Relaxed point defects in NbGa3 (I4/mmm)

Each is one defect in a periodic cell, named by the atoms that it adds and removes. Nearby atoms may have rearranged, and its site needn't be the most stable one. Unless it was free, the lattice is the bulk crystal's, which may come from another functional.

Sn in place of one Nb atom (Ga48Nb15Sn), relaxed in r2SCAN:
64
Lattice="7.582 7.582 0 0 -7.582 8.7212 15.164 -15.164 17.4425" pbc="T T T"
Ga 7.579 5.625 2.237
Ga 1.977 0 2.269
Ga 3.79 -3.791 4.362
Nb 1.892 -1.897 4.357
Nb 5.685 -1.894 4.364
Ga 7.58 0 4.398
Nb 9.475 1.896 4.367
Ga 7.577 3.792 4.352
Ga 3.807 -5.668 6.541
Ga 5.669 -3.799 6.548
Ga 7.578 -1.955 6.488
Ga 9.558 0 6.456
Nb 3.787 -7.583 8.722
Nb 7.581 -7.582 8.722
Sn 0.136 -7.532 8.728
Ga 5.689 -5.693 8.723
Ga 9.471 -5.692 8.723
Nb 7.576 -3.798 8.722
Ga 9.528 -1.965 8.722
Ga 13.272 -1.889 8.723
Ga 7.578 -9.479 10.91
Ga 5.682 -7.583 10.911
Ga 9.474 -7.582 10.909
Ga 7.579 -5.687 10.91
Ga 11.362 -5.671 10.895
Ga 9.492 -3.805 10.9
Ga 13.25 -3.781 10.898
Ga 11.386 -1.914 10.902
Ga 7.577 -11.372 13.095
Ga 11.372 -11.372 13.083
Nb 9.473 -9.478 13.088
Ga 11.373 -7.583 13.053
Nb 13.267 -5.69 13.078
Ga 11.362 -13.253 15.27
Ga 9.492 -11.387 15.267
Ga 13.25 -11.362 15.267
Ga 11.386 -9.496 15.264
Ga 15.161 -9.479 15.256
Ga 13.264 -7.582 15.255
Ga 17.057 -7.582 15.258
Ga 15.161 -5.686 15.257
Nb 11.363 -15.165 17.444
Ga 13.247 -13.261 17.442
Ga 17.143 -13.173 17.443
Nb 11.383 -11.384 17.443
Nb 15.158 -11.369 17.443
Nb 18.979 -11.348 17.443
Ga 17.052 -9.472 17.444
Ga 20.86 -9.461 17.442
Ga 18.971 -13.25 19.625
Ga 17.075 -11.355 19.624
Ga 20.833 -11.38 19.617
Ga 18.947 -9.492 19.616
Ga 13.215 -15.164 19.666
Ga 15.162 -13.196 19.695
Nb 13.268 -17.057 21.801
Ga 15.163 -15.164 21.77
Ga 18.956 -15.165 21.836
Nb 17.057 -13.267 21.8
Nb 20.848 -13.271 21.808
Ga 15.161 -20.779 23.915
Ga 20.799 -15.165 23.943
Ga 17.075 -18.937 23.985
Ga 18.946 -17.074 23.992

Sn in place of one Ga atom (Ga47Nb16Sn), relaxed in r2SCAN:
64
Lattice="7.582 7.582 0 0 -7.582 8.7212 15.164 -15.164 17.4425" pbc="T T T"
Ga 1.952 -0.057 2.18
Ga 5.687 3.791 2.18
Ga 7.582 3.793 4.339
Ga 3.787 -3.791 4.37
Nb 1.899 -1.895 4.358
Nb 5.686 1.895 4.359
Ga 1.894 -3.78 6.525
Ga 3.791 -1.895 6.541
Ga 7.582 -1.89 6.546
Ga 5.688 -0.011 6.525
Ga 9.476 -0.011 6.525
Ga 7.582 1.895 6.509
Ga 11.379 1.895 6.535
Ga 5.676 -3.792 6.557
Ga 1.917 -5.686 8.605
Nb 7.582 -7.582 8.722
Ga 5.684 -5.686 8.743
Ga 9.48 -5.686 8.743
Nb 7.582 -3.791 8.722
Nb 11.373 -3.788 8.724
Ga 5.687 -1.899 8.711
Ga 9.477 -1.899 8.711
Nb 7.582 -0.008 8.706
Nb 11.373 -0.003 8.724
Ga 3.791 -9.477 10.902
Ga 5.687 -7.582 10.902
Ga 9.477 -7.582 10.902
Ga 7.582 -5.686 10.902
Ga 11.382 -5.686 10.897
Ga 9.477 -3.791 10.902
Ga 13.212 -3.734 10.902
Ga 15.164 -1.905 10.906
Ga 11.377 -11.373 13.092
Nb 5.683 -9.478 13.079
Nb 9.481 -9.478 13.079
Ga 7.582 -7.584 13.06
Ga 11.369 -7.582 13.092
Nb 9.478 -5.686 13.081
Nb 13.26 -5.686 13.097
Nb 17.068 -5.686 13.097
Ga 7.582 -11.352 13.198
Ga 15.164 -7.603 13.198
Ga 13.27 -11.362 15.247
Ga 7.582 -13.268 15.294
Ga 9.488 -11.374 15.278
Ga 11.373 -9.477 15.262
Ga 15.164 -9.483 15.268
Ga 13.258 -7.581 15.278
Ga 17.07 -7.581 15.278
Ga 18.949 -5.686 15.257
Ga 13.247 -13.268 17.326
Nb 15.164 -11.365 17.427
Nb 18.955 -11.37 17.445
Ga 13.269 -9.474 17.433
Ga 17.059 -9.474 17.433
Nb 18.955 -7.585 17.445
Ga 11.373 -17.059 19.623
Ga 15.164 -17.05 19.628
Ga 13.212 -15.221 19.623
Sn 15.164 -13.268 19.623
Ga 18.946 -13.268 19.618
Ga 17.116 -11.316 19.623
Nb 13.265 -17.059 21.8
Ga 18.959 -15.164 21.813
